Relaxed structures from a DFT study of an adlayer of atomic P on Ru/Si-terminated CsCl-type RuSi(110)

They can include metastable forms and reference structures, such as a clean host or a free molecule. Learned potentials proposed many of the starting structures, and made any amorphous part.

A slab (PRu32Si32), relaxed in rev-vdW-DF2 with the first 32 atoms held:
65
Lattice="10.1525 0 0 -3.3842 9.5719 0 0 0 22.5" pbc="T T F"
Ru 0.846 1.196 6
Si 3.384 1.196 6
Ru 5.922 1.196 6
Si 8.46 1.196 6
Si 0 3.59 6
Ru 2.538 3.59 6
Si 5.076 3.59 6
Ru 7.614 3.59 6
Ru -0.846 5.982 6
Si 1.692 5.982 6
Ru 4.23 5.982 6
Si 6.768 5.982 6
Si -1.692 8.375 6
Ru 0.846 8.375 6
Si 3.384 8.375 6
Ru 5.922 8.375 6
Si 0 0 8.072
Ru 2.538 0 8.072
Si 5.076 0 8.072
Ru 7.614 0 8.072
Ru -0.846 2.393 8.072
Si 1.692 2.393 8.072
Ru 4.23 2.393 8.072
Si 6.768 2.393 8.072
Si -1.692 4.786 8.072
Ru 0.846 4.786 8.072
Si 3.384 4.786 8.072
Ru 5.922 4.786 8.072
Ru -2.538 7.179 8.072
Si 0 7.179 8.072
Ru 2.538 7.179 8.072
Si 5.076 7.179 8.072
Ru 0.846 1.196 10.088
Ru 5.922 1.196 10.098
Ru 2.553 3.579 10.106
Ru 7.617 3.594 10.086
Ru -0.846 5.982 10.093
Ru 4.23 5.982 10.088
Ru 0.843 8.371 10.086
Ru 5.907 8.386 10.106
Si 3.381 1.196 10.189
Si 8.464 1.197 10.189
Si 0.004 3.595 10.178
Si 5.075 3.592 10.189
Si 1.688 5.976 10.178
Si 6.772 5.988 10.178
Si -1.696 8.37 10.178
Si 3.385 8.372 10.189
Ru 7.579 0.025 12.15
Ru -0.827 2.41 12.122
Ru 4.266 2.368 12.15
Ru 0.854 4.781 12.125
Ru 5.932 4.81 12.122
Ru 2.528 7.155 12.122
Ru 7.607 7.184 12.125
Ru -0.866 9.555 12.122
Si 6.853 2.513 12.244
Si 1.608 9.453 12.244
Si 1.736 2.404 12.264
Si 3.389 4.741 12.264
Si -1.667 4.821 12.297
Si -0.025 7.144 12.297
Si 5.072 7.224 12.264
Si 6.725 9.561 12.264
P 5.922 1.196 13.874

A slab (PRu32Si32), relaxed in rev-vdW-DF2 with the first 32 atoms held:
65
Lattice="10.1525 0 0 -3.3842 9.5719 0 0 0 22.5" pbc="T T F"
Ru 0.846 1.196 6
Si 3.384 1.196 6
Ru 5.922 1.196 6
Si 8.46 1.196 6
Si 0 3.59 6
Ru 2.538 3.59 6
Si 5.076 3.59 6
Ru 7.614 3.59 6
Ru -0.846 5.982 6
Si 1.692 5.982 6
Ru 4.23 5.982 6
Si 6.768 5.982 6
Si -1.692 8.375 6
Ru 0.846 8.375 6
Si 3.384 8.375 6
Ru 5.922 8.375 6
Si 0 0 8.072
Ru 2.538 0 8.072
Si 5.076 0 8.072
Ru 7.614 0 8.072
Ru -0.846 2.393 8.072
Si 1.692 2.393 8.072
Ru 4.23 2.393 8.072
Si 6.768 2.393 8.072
Si -1.692 4.786 8.072
Ru 0.846 4.786 8.072
Si 3.384 4.786 8.072
Ru 5.922 4.786 8.072
Ru -2.538 7.179 8.072
Si 0 7.179 8.072
Ru 2.538 7.179 8.072
Si 5.076 7.179 8.072
Ru 0.848 1.194 10.092
Ru 5.921 1.205 10.085
Si 8.45 1.173 10.137
Ru 2.54 3.588 10.092
Si 1.71 6 10.137
Ru 4.217 5.994 10.075
Ru 0.836 8.373 10.085
Ru 5.907 8.383 10.075
Si 3.392 1.19 10.182
Si 0.02 3.574 10.216
Si 5.07 3.586 10.172
Ru 7.651 3.581 10.159
Ru -0.827 5.949 10.159
Si 6.745 5.999 10.164
Si -1.691 8.381 10.173
Si 3.379 8.379 10.185
Ru 7.617 0.032 12.112
Ru 4.258 2.385 12.13
Ru 5.842 4.81 12.105
Ru 2.508 7.165 12.112
Ru 7.565 7.245 12.106
Ru -0.83 9.547 12.13
Ru -0.764 2.32 12.193
Si 1.778 2.332 12.21
Ru 0.942 4.732 12.192
Si 5.047 7.199 12.236
Si 1.696 9.568 12.245
Si 0.003 0.017 12.335
Si 6.796 2.427 12.273
Si 3.369 4.777 12.335
Si 8.244 4.938 12.298
Si -0.023 7.141 12.273
P -0.582 4.001 13.844

A slab (P4Ru32Si32), relaxed in rev-vdW-DF2 with the first 32 atoms held:
68
Lattice="10.1525 0 0 -3.3842 9.5719 0 0 0 22.5" pbc="T T F"
Ru 0.846 1.196 6
Si 3.384 1.196 6
Ru 5.922 1.196 6
Si 8.46 1.196 6
Si 0 3.59 6
Ru 2.538 3.59 6
Si 5.076 3.59 6
Ru 7.614 3.59 6
Ru -0.846 5.982 6
Si 1.692 5.982 6
Ru 4.23 5.982 6
Si 6.768 5.982 6
Si -1.692 8.375 6
Ru 0.846 8.375 6
Si 3.384 8.375 6
Ru 5.922 8.375 6
Si 0 0 8.072
Ru 2.538 0 8.072
Si 5.076 0 8.072
Ru 7.614 0 8.072
Ru -0.846 2.393 8.072
Si 1.692 2.393 8.072
Ru 4.23 2.393 8.072
Si 6.768 2.393 8.072
Si -1.692 4.786 8.072
Ru 0.846 4.786 8.072
Si 3.384 4.786 8.072
Ru 5.922 4.786 8.072
Ru -2.538 7.179 8.072
Si 0 7.179 8.072
Ru 2.538 7.179 8.072
Si 5.076 7.179 8.072
Ru 0.84 1.186 10.121
Ru 5.928 1.202 10.113
Ru 2.546 3.599 10.12
Ru 7.611 3.583 10.113
Ru -0.841 5.988 10.113
Ru 4.223 5.972 10.12
Ru 0.842 8.369 10.113
Ru 5.93 8.386 10.12
Si 3.349 1.221 10.177
Si 8.469 1.192 10.179
Si 0.036 3.564 10.178
Si 5.07 3.595 10.179
Si 1.699 5.976 10.178
Si 6.733 6.007 10.178
Si 3.42 8.35 10.178
Si -1.699 8.379 10.178
Si 5.079 -0.001 12.034
Si -1.692 4.786 12.034
Ru 2.54 0.038 12.194
Ru -0.809 2.406 12.194
Si 1.693 2.393 12.233
Ru 4.196 2.377 12.193
Si 6.769 2.392 12.25
Ru 0.846 4.747 12.193
Ru 5.924 4.824 12.193
Si 0.002 7.179 12.25
Ru 2.574 7.192 12.194
Si 5.078 7.178 12.234
Ru 7.579 7.164 12.193
Ru 4.23 9.532 12.194
Si 0.002 -0.001 12.371
Si 3.385 4.785 12.371
P 4.094 0.693 13.993
P -0.709 4.093 13.993
P 7.481 5.478 13.993
P 2.674 8.877 13.993

A slab (P4Ru32Si32), relaxed in rev-vdW-DF2 with the first 32 atoms held:
68
Lattice="10.1525 0 0 -3.3842 9.5719 0 0 0 22.5" pbc="T T F"
Ru 0.846 1.196 6
Si 3.384 1.196 6
Ru 5.922 1.196 6
Si 8.46 1.196 6
Si 0 3.59 6
Ru 2.538 3.59 6
Si 5.076 3.59 6
Ru 7.614 3.59 6
Ru -0.846 5.982 6
Si 1.692 5.982 6
Ru 4.23 5.982 6
Si 6.768 5.982 6
Si -1.692 8.375 6
Ru 0.846 8.375 6
Si 3.384 8.375 6
Ru 5.922 8.375 6
Si 0 0 8.072
Ru 2.538 0 8.072
Si 5.076 0 8.072
Ru 7.614 0 8.072
Ru -0.846 2.393 8.072
Si 1.692 2.393 8.072
Ru 4.23 2.393 8.072
Si 6.768 2.393 8.072
Si -1.692 4.786 8.072
Ru 0.846 4.786 8.072
Si 3.384 4.786 8.072
Ru 5.922 4.786 8.072
Ru -2.538 7.179 8.072
Si 0 7.179 8.072
Ru 2.538 7.179 8.072
Si 5.076 7.179 8.072
Ru 0.834 1.2 10.134
Ru 5.93 1.188 10.105
Ru 2.53 3.598 10.105
Ru 7.627 3.586 10.134
Ru -0.858 5.986 10.134
Ru 4.238 5.973 10.105
Ru 0.838 8.384 10.105
Ru 5.935 8.371 10.134
Si 3.402 1.204 10.169
Si 8.42 1.205 10.177
Si 0.04 3.581 10.177
Si 5.059 3.583 10.169
Si 1.71 5.989 10.169
Si 6.728 5.991 10.177
Si -1.652 8.367 10.177
Si 3.366 8.368 10.169
Si 0 0 12.086
Ru 4.231 2.393 12.12
Si -1.692 4.786 12.086
Ru 2.538 7.179 12.12
Ru 7.608 0.062 12.196
Si 1.736 2.351 12.242
Si 6.725 2.436 12.242
Ru 0.852 4.723 12.196
Ru 5.916 4.849 12.196
Si 0.043 7.136 12.242
Si 5.033 7.221 12.242
Ru -0.839 9.51 12.196
Si 5.076 0 12.335
Ru -0.847 2.393 12.267
Si 3.384 4.786 12.335
Ru -2.538 7.179 12.267
P 9.126 0.686 14.046
P -0.666 4.099 14.045
P 7.434 5.473 14.045
P -2.358 8.886 14.045

A slab (P4Ru32Si32), relaxed in rev-vdW-DF2 with the first 32 atoms held:
68
Lattice="10.1525 0 0 -3.3842 9.5719 0 0 0 22.5" pbc="T T F"
Ru 0.846 1.196 6
Si 3.384 1.196 6
Ru 5.922 1.196 6
Si 8.46 1.196 6
Si 0 3.59 6
Ru 2.538 3.59 6
Si 5.076 3.59 6
Ru 7.614 3.59 6
Ru -0.846 5.982 6
Si 1.692 5.982 6
Ru 4.23 5.982 6
Si 6.768 5.982 6
Si -1.692 8.375 6
Ru 0.846 8.375 6
Si 3.384 8.375 6
Ru 5.922 8.375 6
Si 0 0 8.072
Ru 2.538 0 8.072
Si 5.076 0 8.072
Ru 7.614 0 8.072
Ru -0.846 2.393 8.072
Si 1.692 2.393 8.072
Ru 4.23 2.393 8.072
Si 6.768 2.393 8.072
Si -1.692 4.786 8.072
Ru 0.846 4.786 8.072
Si 3.384 4.786 8.072
Ru 5.922 4.786 8.072
Ru -2.538 7.179 8.072
Si 0 7.179 8.072
Ru 2.538 7.179 8.072
Si 5.076 7.179 8.072
Ru 0.823 1.194 10.103
Ru 5.892 1.197 10.126
Si 8.453 1.193 10.141
Ru 2.542 3.596 10.084
Si 5.073 3.594 10.131
Ru 7.615 3.582 10.106
Si 1.734 5.979 10.148
Ru 4.255 5.956 10.077
Si 3.413 8.365 10.145
Ru 5.949 8.357 10.095
Si 3.373 1.209 10.187
Si 0.033 3.566 10.176
Ru -0.843 6.016 10.162
Si 6.741 6.006 10.165
Si -1.7 8.383 10.201
Ru 0.813 8.398 10.204
Si 8.446 4.795 12.032
Ru 7.663 0.032 12.085
Ru 2.641 7.121 12.102
Ru 2.368 0.118 12.249
Ru -0.843 2.435 12.202
Si 1.661 2.409 12.217
Ru 4.165 2.431 12.154
Ru 0.885 4.722 12.168
Ru 5.925 4.822 12.16
Si 6.731 2.389 12.259
Si 3.391 4.741 12.331
Si 0.223 7.058 12.314
Si 5.081 7.243 12.257
Ru 7.494 7.264 12.277
Si 1.889 9.444 12.305
Si 10.094 0.084 12.366
P 4.018 0.784 13.906
P -1.006 7.963 13.937
P -0.671 4.126 13.975
P 7.42 5.475 13.98

A slab (P4Ru32Si32), relaxed in rev-vdW-DF2 with the first 32 atoms held:
68
Lattice="10.1525 0 0 -3.3842 9.5719 0 0 0 22.5" pbc="T T F"
Ru 0.846 1.196 6
Si 3.384 1.196 6
Ru 5.922 1.196 6
Si 8.46 1.196 6
Si 0 3.59 6
Ru 2.538 3.59 6
Si 5.076 3.59 6
Ru 7.614 3.59 6
Ru -0.846 5.982 6
Si 1.692 5.982 6
Ru 4.23 5.982 6
Si 6.768 5.982 6
Si -1.692 8.375 6
Ru 0.846 8.375 6
Si 3.384 8.375 6
Ru 5.922 8.375 6
Si 0 0 8.072
Ru 2.538 0 8.072
Si 5.076 0 8.072
Ru 7.614 0 8.072
Ru -0.846 2.393 8.072
Si 1.692 2.393 8.072
Ru 4.23 2.393 8.072
Si 6.768 2.393 8.072
Si -1.692 4.786 8.072
Ru 0.846 4.786 8.072
Si 3.384 4.786 8.072
Ru 5.922 4.786 8.072
Ru -2.538 7.179 8.072
Si 0 7.179 8.072
Ru 2.538 7.179 8.072
Si 5.076 7.179 8.072
Ru 0.846 1.196 10.083
Ru 5.922 1.197 10.109
Ru 2.539 3.591 10.108
Ru 7.595 3.603 10.142
Ru -0.846 5.982 10.109
Ru 0.866 8.361 10.142
Ru 5.921 8.374 10.108
Si 3.376 1.181 10.164
Si 8.469 1.212 10.164
Si -0.012 3.577 10.164
Si 5.102 3.557 10.172
Si 1.654 5.996 10.173
Ru 4.23 5.982 10.159
Si 6.807 5.969 10.173
Si -1.68 8.388 10.164
Si 3.359 8.408 10.173
Ru 2.506 0.023 12.122
Ru -0.814 2.37 12.123
Si 3.369 4.763 12.08
Si 5.093 7.201 12.08
Ru 4.28 2.419 12.169
Ru 0.854 4.841 12.168
Ru 7.607 7.123 12.169
Ru 4.181 9.546 12.168
Si 5.027 0.048 12.31
Si 6.818 2.346 12.31
Si 1.706 2.413 12.259
Ru 5.987 4.74 12.31
Si -1.631 4.755 12.311
Si -0.061 7.21 12.31
Ru 2.474 7.225 12.311
Si 6.754 9.552 12.259
P 4.375 3.997 14.038
P 2.311 5.457 14.037
P 6.151 6.508 14.038
P 4.087 7.969 14.038

A slab (P6Ru32Si32), relaxed in rev-vdW-DF2 with the first 32 atoms held:
70
Lattice="10.1525 0 0 -3.3842 9.5719 0 0 0 22.5" pbc="T T F"
Ru 0.846 1.196 6
Si 3.384 1.196 6
Ru 5.922 1.196 6
Si 8.46 1.196 6
Si 0 3.59 6
Ru 2.538 3.59 6
Si 5.076 3.59 6
Ru 7.614 3.59 6
Ru -0.846 5.982 6
Si 1.692 5.982 6
Ru 4.23 5.982 6
Si 6.768 5.982 6
Si -1.692 8.375 6
Ru 0.846 8.375 6
Si 3.384 8.375 6
Ru 5.922 8.375 6
Si 0 0 8.072
Ru 2.538 0 8.072
Si 5.076 0 8.072
Ru 7.614 0 8.072
Ru -0.846 2.393 8.072
Si 1.692 2.393 8.072
Ru 4.23 2.393 8.072
Si 6.768 2.393 8.072
Si -1.692 4.786 8.072
Ru 0.846 4.786 8.072
Si 3.384 4.786 8.072
Ru 5.922 4.786 8.072
Ru -2.538 7.179 8.072
Si 0 7.179 8.072
Ru 2.538 7.179 8.072
Si 5.076 7.179 8.072
Ru 0.839 1.187 10.115
Ru 5.908 1.204 10.134
Ru 7.603 3.6 10.135
Ru -0.834 5.971 10.134
Ru 0.86 8.368 10.135
Ru 5.929 8.385 10.114
Si 3.348 1.203 10.163
Si 8.473 1.187 10.193
Si 0.018 3.557 10.163
Ru 2.544 3.597 10.151
Si 5.105 3.569 10.166
Si 1.663 6.003 10.166
Ru 4.225 5.974 10.151
Si 6.75 6.014 10.163
Si -1.705 8.384 10.193
Si 3.421 8.369 10.163
Si 5.077 0 12.107
Si -1.692 4.786 12.107
Si 3.384 4.786 12.115
Ru 2.561 0.083 12.187
Ru -0.775 2.442 12.186
Si 1.701 2.405 12.24
Si 6.822 2.355 12.227
Ru 7.543 7.129 12.186
Si -0.054 7.217 12.227
Si 5.067 7.166 12.24
Ru 4.207 9.488 12.186
Si 0 0 12.284
Ru 4.245 2.401 12.273
Ru 0.848 4.802 12.273
Ru 5.92 4.77 12.273
Ru 2.524 7.171 12.273
P 4.059 0.688 14.066
P -0.705 4.056 14.066
P 4.397 4.07 14.082
P 2.372 5.502 14.082
P 7.473 5.516 14.066
P 2.71 8.885 14.066

A slab (P6Ru32Si32), relaxed in rev-vdW-DF2 with the first 32 atoms held:
70
Lattice="10.1525 0 0 -3.3842 9.5719 0 0 0 22.5" pbc="T T F"
Ru 0.846 1.196 6
Si 3.384 1.196 6
Ru 5.922 1.196 6
Si 8.46 1.196 6
Si 0 3.59 6
Ru 2.538 3.59 6
Si 5.076 3.59 6
Ru 7.614 3.59 6
Ru -0.846 5.982 6
Si 1.692 5.982 6
Ru 4.23 5.982 6
Si 6.768 5.982 6
Si -1.692 8.375 6
Ru 0.846 8.375 6
Si 3.384 8.375 6
Ru 5.922 8.375 6
Si 0 0 8.072
Ru 2.538 0 8.072
Si 5.076 0 8.072
Ru 7.614 0 8.072
Ru -0.846 2.393 8.072
Si 1.692 2.393 8.072
Ru 4.23 2.393 8.072
Si 6.768 2.393 8.072
Si -1.692 4.786 8.072
Ru 0.846 4.786 8.072
Si 3.384 4.786 8.072
Ru 5.922 4.786 8.072
Ru -2.538 7.179 8.072
Si 0 7.179 8.072
Ru 2.538 7.179 8.072
Si 5.076 7.179 8.072
Ru 0.84 1.204 10.13
Ru 5.935 1.191 10.119
Ru 2.542 3.588 10.099
Ru 7.621 3.599 10.133
Ru -0.852 5.99 10.13
Ru 4.242 5.977 10.119
Ru 0.85 8.374 10.099
Ru 5.928 8.385 10.133
Si 3.392 1.198 10.16
Si 8.415 1.211 10.172
Si 0.034 3.575 10.17
Si 5.062 3.58 10.184
Si 1.7 5.984 10.16
Si 6.723 5.997 10.172
Si -1.658 8.361 10.17
Si 3.37 8.366 10.184
Si 10.145 0.015 12.072
Ru 4.236 2.338 12.13
Si 8.453 4.801 12.072
Ru 2.544 7.124 12.13
Ru 7.611 0.067 12.193
Ru 0.848 4.703 12.173
Ru 5.919 4.853 12.193
Ru -0.844 9.489 12.173
Si 1.748 2.331 12.262
Ru -0.838 2.393 12.259
Si 6.791 2.534 12.304
Si 3.327 4.625 12.271
Si 0.056 7.117 12.262
Ru -2.53 7.179 12.259
Si 5.099 7.321 12.304
Si 1.635 9.411 12.271
P 5.843 1.205 13.899
P 4.15 5.99 13.899
P 9.158 0.675 14.038
P -0.648 4.098 14.019
P 7.465 5.461 14.038
P -2.34 8.884 14.019

A slab (P6Ru32Si32), relaxed in rev-vdW-DF2 with the first 32 atoms held:
70
Lattice="10.1525 0 0 -3.3842 9.5719 0 0 0 22.5" pbc="T T F"
Ru 0.846 1.196 6
Si 3.384 1.196 6
Ru 5.922 1.196 6
Si 8.46 1.196 6
Si 0 3.59 6
Ru 2.538 3.59 6
Si 5.076 3.59 6
Ru 7.614 3.59 6
Ru -0.846 5.982 6
Si 1.692 5.982 6
Ru 4.23 5.982 6
Si 6.768 5.982 6
Si -1.692 8.375 6
Ru 0.846 8.375 6
Si 3.384 8.375 6
Ru 5.922 8.375 6
Si 0 0 8.072
Ru 2.538 0 8.072
Si 5.076 0 8.072
Ru 7.614 0 8.072
Ru -0.846 2.393 8.072
Si 1.692 2.393 8.072
Ru 4.23 2.393 8.072
Si 6.768 2.393 8.072
Si -1.692 4.786 8.072
Ru 0.846 4.786 8.072
Si 3.384 4.786 8.072
Ru 5.922 4.786 8.072
Ru -2.538 7.179 8.072
Si 0 7.179 8.072
Ru 2.538 7.179 8.072
Si 5.076 7.179 8.072
Ru 0.838 1.185 10.119
Ru 5.945 1.186 10.113
Ru 2.545 3.6 10.117
Si 5.081 3.586 10.135
Ru 7.632 3.572 10.113
Ru -0.864 6 10.113
Si 1.687 5.986 10.135
Ru 4.223 5.972 10.117
Ru 0.823 8.386 10.113
Ru 5.93 8.387 10.119
Si 3.342 1.228 10.187
Si 8.461 1.196 10.188
Si 0.044 3.561 10.187
Si 6.725 6.011 10.187
Si 3.426 8.344 10.187
Si -1.692 8.376 10.188
Si 5.076 0 12.023
Si -1.692 4.786 12.023
Si 0 0 12.243
Ru 2.546 0.07 12.216
Ru -0.782 2.424 12.216
Ru 4.263 2.386 12.162
Ru 0.829 4.815 12.162
Ru 5.94 4.757 12.162
Ru 7.551 7.149 12.216
Ru 2.506 7.186 12.162
Ru 4.223 9.502 12.216
Si 6.844 2.34 12.261
Si -0.075 7.232 12.261
Si 1.87 2.645 12.421
Si 3.384 4.786 12.375
Si 4.899 6.928 12.421
P 0.921 1.302 13.927
P 5.848 8.27 13.927
P 4.131 0.74 13.986
P -0.679 4.142 13.986
P 7.447 5.43 13.986
P 2.637 8.831 13.986

A slab (P6Ru32Si32), relaxed in rev-vdW-DF2 with the first 32 atoms held:
70
Lattice="10.1525 0 0 -3.3842 9.5719 0 0 0 22.5" pbc="T T F"
Ru 0.846 1.196 6
Si 3.384 1.196 6
Ru 5.922 1.196 6
Si 8.46 1.196 6
Si 0 3.59 6
Ru 2.538 3.59 6
Si 5.076 3.59 6
Ru 7.614 3.59 6
Ru -0.846 5.982 6
Si 1.692 5.982 6
Ru 4.23 5.982 6
Si 6.768 5.982 6
Si -1.692 8.375 6
Ru 0.846 8.375 6
Si 3.384 8.375 6
Ru 5.922 8.375 6
Si 0 0 8.072
Ru 2.538 0 8.072
Si 5.076 0 8.072
Ru 7.614 0 8.072
Ru -0.846 2.393 8.072
Si 1.692 2.393 8.072
Ru 4.23 2.393 8.072
Si 6.768 2.393 8.072
Si -1.692 4.786 8.072
Ru 0.846 4.786 8.072
Si 3.384 4.786 8.072
Ru 5.922 4.786 8.072
Ru -2.538 7.179 8.072
Si 0 7.179 8.072
Ru 2.538 7.179 8.072
Si 5.076 7.179 8.072
Ru 0.848 1.178 10.092
Ru 5.927 1.207 10.14
Ru 2.555 3.579 10.117
Si 5.109 3.572 10.146
Ru 7.627 3.606 10.135
Ru 4.194 5.989 10.108
Ru 0.862 8.363 10.134
Ru 5.891 8.379 10.1
Si 3.357 1.206 10.165
Si 8.472 1.195 10.171
Si 0 3.581 10.175
Ru -0.849 5.969 10.164
Si 1.659 6.003 10.155
Si 6.765 6.011 10.173
Si -1.707 8.372 10.163
Si 3.424 8.369 10.178
Si 5.109 0.004 12.077
Ru 5.853 4.71 12.13
Si 3.365 4.784 12.1
Ru 7.563 7.278 12.137
Ru 2.577 0.061 12.176
Ru -0.745 2.424 12.163
Si 1.745 2.413 12.226
Si 6.865 2.388 12.247
Ru 0.929 4.786 12.229
Si -0.063 7.188 12.237
Ru 4.232 9.534 12.21
Ru 4.244 2.387 12.275
Si 8.248 4.965 12.343
Si 5.038 7.071 12.274
Ru 2.532 7.178 12.269
Si 0.139 0.215 12.407
P -0.67 4.061 13.942
P 5.955 8.389 13.909
P 4.053 0.695 14.042
P 4.435 4.115 14.048
P 2.689 8.887 14.044
P 2.385 5.488 14.086

A slab (P8Ru32Si32), relaxed in rev-vdW-DF2 with the first 32 atoms held:
72
Lattice="10.1525 0 0 -3.3842 9.5719 0 0 0 22.5" pbc="T T F"
Ru 0.846 1.196 6
Si 3.384 1.196 6
Ru 5.922 1.196 6
Si 8.46 1.196 6
Si 0 3.59 6
Ru 2.538 3.59 6
Si 5.076 3.59 6
Ru 7.614 3.59 6
Ru -0.846 5.982 6
Si 1.692 5.982 6
Ru 4.23 5.982 6
Si 6.768 5.982 6
Si -1.692 8.375 6
Ru 0.846 8.375 6
Si 3.384 8.375 6
Ru 5.922 8.375 6
Si 0 0 8.072
Ru 2.538 0 8.072
Si 5.076 0 8.072
Ru 7.614 0 8.072
Ru -0.846 2.393 8.072
Si 1.692 2.393 8.072
Ru 4.23 2.393 8.072
Si 6.768 2.393 8.072
Si -1.692 4.786 8.072
Ru 0.846 4.786 8.072
Si 3.384 4.786 8.072
Ru 5.922 4.786 8.072
Ru -2.538 7.179 8.072
Si 0 7.179 8.072
Ru 2.538 7.179 8.072
Si 5.076 7.179 8.072
Ru 0.843 1.192 10.129
Ru 5.927 1.191 10.133
Ru 2.547 3.602 10.141
Si 5.115 3.562 10.145
Ru 7.621 3.586 10.133
Ru -0.853 5.986 10.133
Si 1.653 6.01 10.145
Ru 4.221 5.97 10.141
Ru 0.841 8.381 10.133
Ru 5.926 8.38 10.129
Si 3.35 1.206 10.164
Si 8.47 1.19 10.187
Si 0.021 3.561 10.164
Si 6.748 6.011 10.163
Si -1.701 8.382 10.188
Si 3.418 8.366 10.164
Si 5.076 0 12.075
Si -1.692 4.786 12.075
Si 3.384 4.786 12.099
Ru 2.56 0.088 12.201
Si 6.875 2.318 12.238
Ru -0.771 2.443 12.201
Ru 4.289 2.392 12.24
Ru 5.943 4.731 12.24
Ru 0.825 4.841 12.24
Ru 7.539 7.129 12.201
Ru 2.479 7.18 12.24
Si -0.107 7.254 12.238
Ru 4.208 9.484 12.201
Si 0 0 12.277
Si 1.818 2.572 12.321
Si 4.95 7 12.322
P 0.932 1.318 13.933
P 5.836 8.255 13.933
P 4.087 0.7 14.043
P -0.702 4.087 14.043
P 4.407 4.062 14.043
P 2.36 5.51 14.043
P 7.47 5.485 14.043
P 2.682 8.872 14.043

A slab (P8Ru32Si32), relaxed in rev-vdW-DF2 with the first 32 atoms held:
72
Lattice="10.1525 0 0 -3.3842 9.5719 0 0 0 22.5" pbc="T T F"
Ru 0.846 1.196 6
Si 3.384 1.196 6
Ru 5.922 1.196 6
Si 8.46 1.196 6
Si 0 3.59 6
Ru 2.538 3.59 6
Si 5.076 3.59 6
Ru 7.614 3.59 6
Ru -0.846 5.982 6
Si 1.692 5.982 6
Ru 4.23 5.982 6
Si 6.768 5.982 6
Si -1.692 8.375 6
Ru 0.846 8.375 6
Si 3.384 8.375 6
Ru 5.922 8.375 6
Si 0 0 8.072
Ru 2.538 0 8.072
Si 5.076 0 8.072
Ru 7.614 0 8.072
Ru -0.846 2.393 8.072
Si 1.692 2.393 8.072
Ru 4.23 2.393 8.072
Si 6.768 2.393 8.072
Si -1.692 4.786 8.072
Ru 0.846 4.786 8.072
Si 3.384 4.786 8.072
Ru 5.922 4.786 8.072
Ru -2.538 7.179 8.072
Si 0 7.179 8.072
Ru 2.538 7.179 8.072
Si 5.076 7.179 8.072
Ru 0.848 1.181 10.118
Ru 5.919 1.198 10.113
Ru 2.541 3.588 10.113
Ru 7.613 3.605 10.118
Ru -0.845 5.967 10.118
Ru 4.227 5.984 10.113
Ru 0.849 8.374 10.113
Ru 5.921 8.391 10.118
Si 3.4 1.203 10.199
Si 8.412 1.22 10.158
Si 0.049 3.566 10.159
Si 5.061 3.583 10.199
Si 1.708 5.989 10.199
Si 6.72 6.006 10.158
Si -1.643 8.351 10.159
Si 3.369 8.369 10.199
Si 0 0 12.065
Ru 4.23 2.393 12.147
Si -1.692 4.786 12.065
Ru 2.538 7.179 12.147
Ru 7.61 0.12 12.179
Ru -0.846 2.393 12.211
Ru 0.85 4.666 12.179
Ru 5.918 4.906 12.179
Ru -2.538 7.179 12.211
Ru -0.842 9.452 12.179
Si 5.077 -0.001 12.318
Si 1.686 2.166 12.293
Si 6.775 2.619 12.292
Si 3.385 4.785 12.318
Si -0.006 6.952 12.293
Si 5.083 7.405 12.292
P 6.015 1.333 13.939
P 2.446 3.452 13.94
P 4.323 6.119 13.939
P 0.754 8.239 13.94
P 9.143 0.711 14.012
P -0.682 4.075 14.012
P 7.451 5.497 14.012
P -2.374 8.861 14.012

A slab (P8Ru32Si32), relaxed in rev-vdW-DF2 with the first 32 atoms held:
72
Lattice="10.1525 0 0 -3.3842 9.5719 0 0 0 22.5" pbc="T T F"
Ru 0.846 1.196 6
Si 3.384 1.196 6
Ru 5.922 1.196 6
Si 8.46 1.196 6
Si 0 3.59 6
Ru 2.538 3.59 6
Si 5.076 3.59 6
Ru 7.614 3.59 6
Ru -0.846 5.982 6
Si 1.692 5.982 6
Ru 4.23 5.982 6
Si 6.768 5.982 6
Si -1.692 8.375 6
Ru 0.846 8.375 6
Si 3.384 8.375 6
Ru 5.922 8.375 6
Si 0 0 8.072
Ru 2.538 0 8.072
Si 5.076 0 8.072
Ru 7.614 0 8.072
Ru -0.846 2.393 8.072
Si 1.692 2.393 8.072
Ru 4.23 2.393 8.072
Si 6.768 2.393 8.072
Si -1.692 4.786 8.072
Ru 0.846 4.786 8.072
Si 3.384 4.786 8.072
Ru 5.922 4.786 8.072
Ru -2.538 7.179 8.072
Si 0 7.179 8.072
Ru 2.538 7.179 8.072
Si 5.076 7.179 8.072
Ru 0.832 1.177 10.116
Si 0.029 3.563 10.148
Ru 2.51 3.586 10.079
Si 5.025 3.626 10.147
Ru -0.843 5.981 10.102
Ru 4.224 6.01 10.079
Ru 0.848 8.373 10.102
Si 3.418 8.357 10.148
Ru 5.936 8.395 10.116
Si 3.328 1.214 10.158
Ru 5.97 1.185 10.159
Si 8.471 1.189 10.202
Ru 7.641 3.548 10.159
Si 1.712 5.968 10.176
Si 6.733 6.029 10.158
Si -1.692 8.375 10.181
Si -1.664 4.771 12.047
Si 1.716 9.55 12.047
Ru 4.221 2.376 12.128
Ru 5.935 4.8 12.128
Ru 2.585 0.074 12.195
Ru 0.786 4.867 12.231
Ru 7.56 7.11 12.195
Ru 2.441 7.208 12.231
Si -0.137 7.276 12.215
Ru -0.676 2.342 12.272
Si 6.643 2.481 12.261
Ru 4.334 9.428 12.272
Si -3.287 9.504 12.277
Si 1.864 2.712 12.409
Si 4.833 6.91 12.41
Si 3.886 4.431 13.234
P 1.05 1.279 13.934
P 7.807 1.658 13.922
P 5.912 8.155 13.934
P 4.142 0.749 14.003
P -0.677 4.084 14.039
P 7.443 5.417 14.003
P 2.692 8.849 14.039
P 2.219 5.609 14.055
